Relaxed structures from a DFT study of P on Ir's site at the 1/2⟨110⟩ edge dislocation in Ir (Fm-3m)

They can include metastable forms and reference structures, such as a clean host or a free molecule. Learned potentials proposed many of the starting structures, and made any amorphous part.

The defect in the perfect supercell (Ir287P), relaxed in PBEsol with the first 48 atoms held:
288
Lattice="21.6691 0 0 10.8345 19.9043 0 0 0 9.383" pbc="T T T"
Ir 5.417 6.635 0
Ir 8.126 6.635 0
Ir 10.835 6.635 0
Ir 13.543 6.635 0
Ir 9.48 2.212 0.782
Ir 17.606 8.846 0.782
Ir 20.315 8.846 0.782
Ir 23.023 8.846 0.782
Ir 20.315 15.481 0.782
Ir 8.126 4.423 1.564
Ir 10.835 4.423 1.564
Ir 18.96 11.058 1.564
Ir 21.669 11.058 1.564
Ir 9.48 0 2.346
Ir 6.772 6.635 2.346
Ir 9.48 6.635 2.346
Ir 12.189 6.635 2.346
Ir 20.315 13.27 2.346
Ir 16.252 8.846 3.128
Ir 18.96 8.846 3.128
Ir 21.669 8.846 3.128
Ir 24.378 8.846 3.128
Ir 9.48 4.423 3.91
Ir 20.315 11.058 3.91
Ir 5.417 6.635 4.692
Ir 8.126 6.635 4.692
Ir 10.835 6.635 4.692
Ir 13.543 6.635 4.692
Ir 9.48 2.212 5.473
Ir 17.606 8.846 5.473
Ir 20.315 8.846 5.473
Ir 23.023 8.846 5.473
Ir 20.315 15.481 5.473
Ir 8.126 4.423 6.255
Ir 10.835 4.423 6.255
Ir 18.96 11.058 6.255
Ir 21.669 11.058 6.255
Ir 9.48 0 7.037
Ir 6.772 6.635 7.037
Ir 9.48 6.635 7.037
Ir 12.189 6.635 7.037
Ir 20.315 13.27 7.037
Ir 16.252 8.846 7.819
Ir 18.96 8.846 7.819
Ir 21.669 8.846 7.819
Ir 24.378 8.846 7.819
Ir 9.48 4.423 8.601
Ir 20.315 11.058 8.601
Ir 2.71 0.001 0
Ir 5.419 0.002 0
Ir 10.835 0 0
Ir 13.544 0.002 0.001
Ir 16.252 6.634 0.001
Ir 18.961 6.635 0
Ir 21.669 6.636 0.001
Ir 24.378 6.635 0.001
Ir 8.124 13.264 0.001
Ir 10.831 13.271 0.003
Ir 16.251 13.27 0
Ir 18.961 13.27 -0.001
Ir 21.669 13.27 0
Ir 24.377 13.269 0.001
Ir 27.087 13.27 0
Ir 27.088 19.901 0
Ir 1.356 2.216 0.781
Ir 4.066 2.213 0.781
Ir 6.772 2.211 0.782
Ir 12.189 2.212 0.782
Ir 14.897 2.21 0.782
Ir 17.604 2.213 0.782
Ir 20.314 2.214 0.778
Ir 6.771 8.845 0.783
Ir 9.48 8.846 0.782
Ir 12.189 8.847 0.783
Ir 14.897 8.845 0.782
Ir 25.732 8.846 0.783
Ir 9.482 15.48 0.785
Ir 12.186 15.492 0.773
Ir 14.896 15.484 0.779
Ir 17.606 15.481 0.781
Ir 23.023 15.481 0.782
Ir 25.733 15.483 0.781
Ir 28.437 15.477 0.785
Ir 10.834 17.703 1.536
Ir 2.703 4.415 1.56
Ir 5.418 4.425 1.564
Ir 13.543 4.424 1.564
Ir 16.256 4.414 1.562
Ir 18.962 4.426 1.564
Ir 21.668 4.427 1.563
Ir 8.125 11.055 1.564
Ir 10.835 11.058 1.564
Ir 13.543 11.059 1.563
Ir 16.251 11.057 1.564
Ir 24.378 11.057 1.564
Ir 27.086 11.058 1.564
Ir 13.536 17.696 1.572
Ir 16.253 17.693 1.565
Ir 18.96 17.692 1.563
Ir 21.668 17.693 1.565
Ir 24.377 17.692 1.568
Ir 27.087 17.694 1.577
Ir 29.798 17.697 1.561
Ir 1.357 0.001 2.341
Ir 4.063 0.001 2.343
Ir 6.773 0.001 2.345
Ir 12.188 0 2.345
Ir 14.899 0.001 2.345
Ir 17.607 -0.001 2.344
Ir 20.32 -0.001 2.332
Ir 4.062 6.633 2.346
Ir 14.899 6.632 2.345
Ir 17.606 6.635 2.345
Ir 20.315 6.633 2.348
Ir 23.025 6.635 2.346
Ir 12.187 13.273 2.345
Ir 14.897 13.271 2.345
Ir 17.606 13.27 2.345
Ir 23.024 13.269 2.346
Ir 25.732 13.269 2.346
Ir 28.443 13.271 2.347
Ir 9.479 13.256 2.358
Ir 2.711 2.212 3.129
Ir 5.418 2.212 3.128
Ir 8.127 2.212 3.128
Ir 10.835 2.211 3.128
Ir 13.543 2.211 3.128
Ir 16.252 2.209 3.13
Ir 18.961 2.21 3.122
Ir 21.671 2.212 3.122
Ir 5.418 8.848 3.128
Ir 8.126 8.845 3.128
Ir 10.835 8.846 3.127
Ir 13.543 8.848 3.128
Ir 10.833 15.482 3.128
Ir 13.543 15.482 3.125
Ir 16.251 15.481 3.126
Ir 18.96 15.481 3.127
Ir 21.669 15.481 3.128
Ir 24.377 15.481 3.128
Ir 27.087 15.481 3.129
Ir 29.795 15.481 3.137
Ir 4.063 4.424 3.909
Ir 6.771 4.423 3.91
Ir 12.189 4.423 3.91
Ir 14.897 4.423 3.91
Ir 17.605 4.423 3.91
Ir 20.315 4.413 3.915
Ir 23.024 4.423 3.909
Ir 6.771 11.057 3.911
Ir 9.48 11.06 3.91
Ir 12.189 11.058 3.91
Ir 14.898 11.059 3.909
Ir 17.606 11.058 3.909
Ir 23.023 11.058 3.909
Ir 25.731 11.058 3.91
Ir 12.192 17.692 3.909
Ir 14.902 17.694 3.908
Ir 17.607 17.693 3.909
Ir 20.314 17.693 3.909
Ir 23.022 17.693 3.912
Ir 25.729 17.693 3.911
Ir 28.431 17.691 3.923
Ir 31.147 17.695 3.906
Ir 0 -0.001 4.685
Ir 2.71 0.001 4.691
Ir 5.418 0.001 4.692
Ir 8.127 0.001 4.691
Ir 10.836 0 4.692
Ir 13.544 0 4.693
Ir 16.254 0 4.694
Ir 16.253 6.633 4.691
Ir 18.961 6.634 4.691
Ir 21.669 6.635 4.691
Ir 24.377 6.634 4.691
Ir 8.125 13.271 4.697
Ir 10.836 13.272 4.696
Ir 13.545 13.271 4.689
Ir 16.253 13.27 4.691
Ir 18.96 13.27 4.691
Ir 21.669 13.27 4.691
Ir 24.377 13.27 4.692
Ir 27.085 13.27 4.691
Ir 29.798 19.902 4.686
Ir 1.353 2.211 5.472
Ir 4.063 2.212 5.473
Ir 6.772 2.212 5.473
Ir 12.19 2.211 5.473
Ir 14.898 2.211 5.474
Ir 17.609 2.209 5.473
Ir 20.315 2.213 5.471
Ir 6.772 8.845 5.474
Ir 9.48 8.849 5.471
Ir 12.19 8.847 5.474
Ir 14.896 8.85 5.474
Ir 25.733 8.849 5.474
Ir 9.487 15.494 5.479
Ir 12.191 15.479 5.475
Ir 14.898 15.481 5.473
Ir 17.607 15.481 5.473
Ir 23.023 15.481 5.474
Ir 25.733 15.481 5.476
Ir 28.442 15.478 5.48
Ir 13.539 17.692 6.245
Ir 2.709 4.423 6.256
Ir 5.417 4.424 6.255
Ir 13.543 4.423 6.256
Ir 16.252 4.422 6.256
Ir 18.96 4.425 6.255
Ir 21.67 4.426 6.255
Ir 8.127 11.056 6.257
Ir 10.833 11.058 6.256
Ir 13.539 11.066 6.258
Ir 16.252 11.057 6.255
Ir 24.376 11.057 6.255
Ir 27.087 11.059 6.257
Ir 10.838 17.7 6.253
Ir 16.254 17.693 6.251
Ir 18.961 17.693 6.256
Ir 21.669 17.693 6.255
Ir 24.377 17.693 6.254
Ir 27.09 17.692 6.257
Ir 29.816 17.702 6.263
Ir 4.062 -0.001 7.038
Ir 6.772 0.001 7.037
Ir 12.189 0 7.038
Ir 14.901 -0.002 7.04
Ir 20.323 0.002 7.034
Ir 4.063 6.636 7.037
Ir 14.898 6.636 7.037
Ir 17.606 6.635 7.036
Ir 20.315 6.636 7.038
Ir 23.023 6.635 7.037
Ir 9.478 13.271 7.04
Ir 12.19 13.267 7.038
Ir 14.899 13.269 7.036
Ir 17.607 13.27 7.037
Ir 23.023 13.269 7.037
Ir 25.729 13.269 7.038
Ir 28.432 13.255 7.036
Ir 12.179 19.898 7.041
Ir 28.456 19.902 7.04
Ir 2.708 2.211 7.819
Ir 5.418 2.212 7.818
Ir 8.126 2.212 7.819
Ir 10.835 2.211 7.82
Ir 13.544 2.211 7.819
Ir 16.255 2.21 7.821
Ir 18.964 2.213 7.819
Ir 21.67 2.214 7.817
Ir 5.417 8.845 7.82
Ir 8.127 8.845 7.819
Ir 10.834 8.846 7.819
Ir 13.543 8.846 7.819
Ir 10.837 15.505 7.819
Ir 13.543 15.482 7.816
Ir 16.252 15.48 7.817
Ir 18.96 15.483 7.82
Ir 21.668 15.481 7.82
Ir 24.376 15.48 7.82
Ir 27.083 15.479 7.819
Ir 29.797 15.484 7.817
Ir 4.064 4.424 8.6
Ir 6.772 4.423 8.601
Ir 12.189 4.423 8.601
Ir 14.898 4.423 8.601
Ir 17.607 4.425 8.6
Ir 20.316 4.422 8.6
Ir 23.024 4.426 8.599
Ir 6.771 11.055 8.603
Ir 9.48 11.061 8.602
Ir 12.188 11.058 8.603
Ir 14.897 11.058 8.602
Ir 17.606 11.059 8.601
Ir 23.023 11.058 8.601
Ir 25.731 11.057 8.602
Ir 12.194 17.7 8.595
Ir 14.897 17.694 8.597
Ir 17.593 17.693 8.6
Ir 20.317 17.693 8.601
Ir 23.03 17.693 8.603
Ir 25.723 17.692 8.603
Ir 28.446 17.696 8.599
P 30.948 17.493 8.742
Ir 0.005 0.005 9.375
Ir 8.127 -0.001 9.382
Ir 18.978 0 9.371
Ir 13.541 13.272 9.382

The defect in the perfect supercell (Ir287P), relaxed in PBEsol with the first 48 atoms held:
288
Lattice="21.6691 0 0 10.8345 19.9043 0 0 0 9.383" pbc="T T T"
Ir 5.417 6.635 0
Ir 8.126 6.635 0
Ir 10.835 6.635 0
Ir 13.543 6.635 0
Ir 9.48 2.212 0.782
Ir 17.606 8.846 0.782
Ir 20.315 8.846 0.782
Ir 23.023 8.846 0.782
Ir 20.315 15.481 0.782
Ir 8.126 4.423 1.564
Ir 10.835 4.423 1.564
Ir 18.96 11.058 1.564
Ir 21.669 11.058 1.564
Ir 9.48 0 2.346
Ir 6.772 6.635 2.346
Ir 9.48 6.635 2.346
Ir 12.189 6.635 2.346
Ir 20.315 13.27 2.346
Ir 16.252 8.846 3.128
Ir 18.96 8.846 3.128
Ir 21.669 8.846 3.128
Ir 24.378 8.846 3.128
Ir 9.48 4.423 3.91
Ir 20.315 11.058 3.91
Ir 5.417 6.635 4.692
Ir 8.126 6.635 4.692
Ir 10.835 6.635 4.692
Ir 13.543 6.635 4.692
Ir 9.48 2.212 5.473
Ir 17.606 8.846 5.473
Ir 20.315 8.846 5.473
Ir 23.023 8.846 5.473
Ir 20.315 15.481 5.473
Ir 8.126 4.423 6.255
Ir 10.835 4.423 6.255
Ir 18.96 11.058 6.255
Ir 21.669 11.058 6.255
Ir 9.48 0 7.037
Ir 6.772 6.635 7.037
Ir 9.48 6.635 7.037
Ir 12.189 6.635 7.037
Ir 20.315 13.27 7.037
Ir 16.252 8.846 7.819
Ir 18.96 8.846 7.819
Ir 21.669 8.846 7.819
Ir 24.378 8.846 7.819
Ir 9.48 4.423 8.601
Ir 20.315 11.058 8.601
Ir 2.708 0 0.002
Ir 5.418 0.001 0.001
Ir 8.126 -0.001 -0.001
Ir 10.834 -0.001 -0.001
Ir 13.542 0.002 0
Ir 16.249 0.003 0.001
Ir 16.252 6.636 0
Ir 18.961 6.636 0
Ir 21.669 6.635 0.001
Ir 24.378 6.635 0
Ir 8.127 13.267 0.001
Ir 10.833 13.268 0.002
Ir 13.542 13.27 0
Ir 16.251 13.27 0.001
Ir 18.961 13.27 -0.001
Ir 21.67 13.27 0
Ir 24.378 13.269 0
Ir 27.089 13.271 -0.001
Ir 10.836 19.881 0
Ir 29.796 19.9 0.002
Ir 1.355 2.216 0.781
Ir 4.065 2.211 0.782
Ir 6.771 2.211 0.782
Ir 12.188 2.212 0.782
Ir 14.895 2.212 0.782
Ir 17.597 2.225 0.784
Ir 20.313 2.21 0.779
Ir 6.772 8.846 0.782
Ir 9.48 8.845 0.782
Ir 12.189 8.846 0.783
Ir 14.897 8.845 0.783
Ir 25.732 8.846 0.783
Ir 9.485 15.478 0.785
Ir 12.178 15.487 0.776
Ir 14.896 15.482 0.781
Ir 17.607 15.481 0.782
Ir 23.024 15.481 0.782
Ir 25.736 15.482 0.78
Ir 28.456 15.482 0.781
Ir 2.704 4.416 1.561
Ir 5.417 4.424 1.564
Ir 13.542 4.424 1.564
Ir 16.252 4.421 1.563
Ir 18.962 4.425 1.562
Ir 21.667 4.424 1.563
Ir 8.125 11.055 1.564
Ir 10.836 11.055 1.565
Ir 13.543 11.058 1.564
Ir 16.252 11.058 1.564
Ir 24.378 11.057 1.564
Ir 27.086 11.059 1.563
Ir 10.834 17.684 1.562
Ir 13.537 17.694 1.571
Ir 16.254 17.692 1.567
Ir 18.96 17.692 1.563
Ir 21.669 17.693 1.564
Ir 24.377 17.692 1.567
Ir 27.09 17.693 1.564
Ir 29.812 17.682 1.56
Ir 1.355 0.001 2.343
Ir 4.062 -0.001 2.345
Ir 6.772 0 2.346
Ir 12.188 0 2.345
Ir 14.898 0 2.344
Ir 17.606 0.003 2.341
Ir 4.062 6.632 2.345
Ir 14.899 6.631 2.346
Ir 17.606 6.636 2.345
Ir 20.315 6.632 2.348
Ir 23.024 6.635 2.346
Ir 9.481 13.268 2.349
Ir 12.188 13.271 2.347
Ir 14.898 13.27 2.346
Ir 17.607 13.27 2.346
Ir 23.024 13.269 2.346
Ir 25.733 13.27 2.345
Ir 28.443 13.271 2.346
Ir 31.154 19.891 2.341
Ir 2.71 2.211 3.13
Ir 5.418 2.212 3.128
Ir 8.126 2.212 3.128
Ir 10.835 2.211 3.127
Ir 13.542 2.211 3.127
Ir 16.25 2.211 3.129
Ir 18.96 2.209 3.122
Ir 21.67 2.21 3.123
Ir 5.418 8.848 3.128
Ir 8.126 8.846 3.128
Ir 10.834 8.846 3.129
Ir 13.543 8.847 3.128
Ir 10.834 15.482 3.134
Ir 13.544 15.48 3.126
Ir 16.252 15.481 3.127
Ir 18.961 15.481 3.128
Ir 21.67 15.481 3.128
Ir 24.378 15.481 3.127
Ir 27.088 15.481 3.127
Ir 29.798 15.483 3.134
Ir 4.063 4.423 3.909
Ir 6.771 4.423 3.91
Ir 12.189 4.423 3.91
Ir 14.897 4.423 3.91
Ir 17.605 4.424 3.909
Ir 20.315 4.422 3.909
Ir 23.023 4.423 3.909
Ir 6.771 11.058 3.91
Ir 9.48 11.067 3.905
Ir 12.19 11.057 3.91
Ir 14.898 11.057 3.91
Ir 17.606 11.058 3.909
Ir 23.024 11.058 3.909
Ir 25.732 11.058 3.91
Ir 12.192 17.692 3.908
Ir 14.902 17.692 3.911
Ir 17.607 17.693 3.909
Ir 20.314 17.693 3.91
Ir 23.022 17.692 3.909
Ir 25.729 17.692 3.908
Ir 28.433 17.694 3.9
Ir 31.148 17.69 3.914
Ir -0.002 0 4.689
Ir 2.708 -0.001 4.693
Ir 5.417 0 4.693
Ir 8.126 0 4.692
Ir 10.835 0 4.692
Ir 13.543 0 4.692
Ir 16.253 0 4.692
Ir 18.961 0 4.684
Ir 16.253 6.633 4.691
Ir 18.961 6.636 4.691
Ir 21.67 6.635 4.692
Ir 24.377 6.633 4.691
Ir 8.126 13.269 4.697
Ir 10.836 13.27 4.698
Ir 13.545 13.27 4.69
Ir 16.253 13.269 4.691
Ir 18.961 13.27 4.692
Ir 21.67 13.27 4.691
Ir 24.378 13.27 4.691
Ir 27.086 13.271 4.69
Ir 1.352 2.209 5.473
Ir 4.062 2.211 5.474
Ir 6.771 2.212 5.474
Ir 12.189 2.211 5.473
Ir 14.897 2.211 5.473
Ir 17.608 2.21 5.473
Ir 20.314 2.227 5.461
Ir 6.771 8.847 5.474
Ir 9.48 8.848 5.472
Ir 12.19 8.847 5.473
Ir 14.897 8.848 5.474
Ir 25.733 8.849 5.474
Ir 9.486 15.482 5.488
Ir 12.192 15.48 5.477
Ir 14.898 15.48 5.476
Ir 17.608 15.481 5.474
Ir 23.023 15.481 5.473
Ir 25.734 15.48 5.475
Ir 28.442 15.483 5.476
Ir 13.538 17.69 6.244
Ir 27.09 17.691 6.245
Ir 2.708 4.422 6.256
Ir 5.417 4.424 6.255
Ir 13.543 4.424 6.255
Ir 16.252 4.423 6.255
Ir 18.96 4.425 6.255
Ir 21.67 4.425 6.255
Ir 8.127 11.054 6.255
Ir 10.833 11.054 6.256
Ir 13.538 11.067 6.259
Ir 16.252 11.057 6.256
Ir 24.378 11.057 6.255
Ir 27.091 11.066 6.258
Ir 10.837 17.683 6.276
Ir 16.253 17.693 6.253
Ir 18.96 17.693 6.256
Ir 21.669 17.693 6.255
Ir 24.377 17.693 6.253
Ir 29.802 17.687 6.267
Ir 6.771 0.001 7.037
Ir 12.188 0 7.037
Ir 17.604 0.001 7.036
Ir 20.319 0.003 7.032
Ir 4.063 6.635 7.037
Ir 14.897 6.636 7.037
Ir 17.606 6.636 7.036
Ir 20.315 6.635 7.038
Ir 23.024 6.635 7.037
Ir 9.48 13.266 7.041
Ir 12.191 13.267 7.038
Ir 14.901 13.268 7.037
Ir 17.607 13.27 7.037
Ir 23.024 13.27 7.037
Ir 25.731 13.27 7.038
Ir 28.44 13.266 7.037
Ir 12.187 19.895 7.044
Ir 14.895 19.902 7.04
Ir 25.734 19.902 7.039
Ir 2.706 2.209 7.82
Ir 5.417 2.212 7.819
Ir 8.126 2.211 7.819
Ir 10.834 2.211 7.82
Ir 13.543 2.211 7.819
Ir 16.253 2.211 7.819
Ir 18.961 2.216 7.817
Ir 21.668 2.212 7.817
Ir 5.417 8.846 7.819
Ir 8.126 8.845 7.819
Ir 10.835 8.845 7.819
Ir 13.543 8.846 7.819
Ir 10.836 15.478 7.828
Ir 13.544 15.481 7.819
Ir 16.253 15.479 7.819
Ir 18.961 15.483 7.82
Ir 21.669 15.481 7.82
Ir 24.378 15.48 7.819
Ir 27.089 15.484 7.82
Ir 29.808 15.475 7.829
P 30.977 17.912 8.469
Ir 4.063 4.423 8.6
Ir 6.771 4.423 8.601
Ir 12.189 4.422 8.601
Ir 14.898 4.424 8.6
Ir 17.606 4.426 8.599
Ir 20.315 4.421 8.601
Ir 23.023 4.424 8.599
Ir 6.772 11.055 8.602
Ir 9.481 11.059 8.602
Ir 12.189 11.055 8.603
Ir 14.898 11.057 8.602
Ir 17.606 11.058 8.601
Ir 23.023 11.058 8.601
Ir 25.731 11.058 8.601
Ir 12.191 17.685 8.605
Ir 14.896 17.692 8.602
Ir 17.593 17.693 8.6
Ir 20.317 17.693 8.601
Ir 23.031 17.693 8.601
Ir 25.725 17.692 8.603
Ir 28.449 17.687 8.604
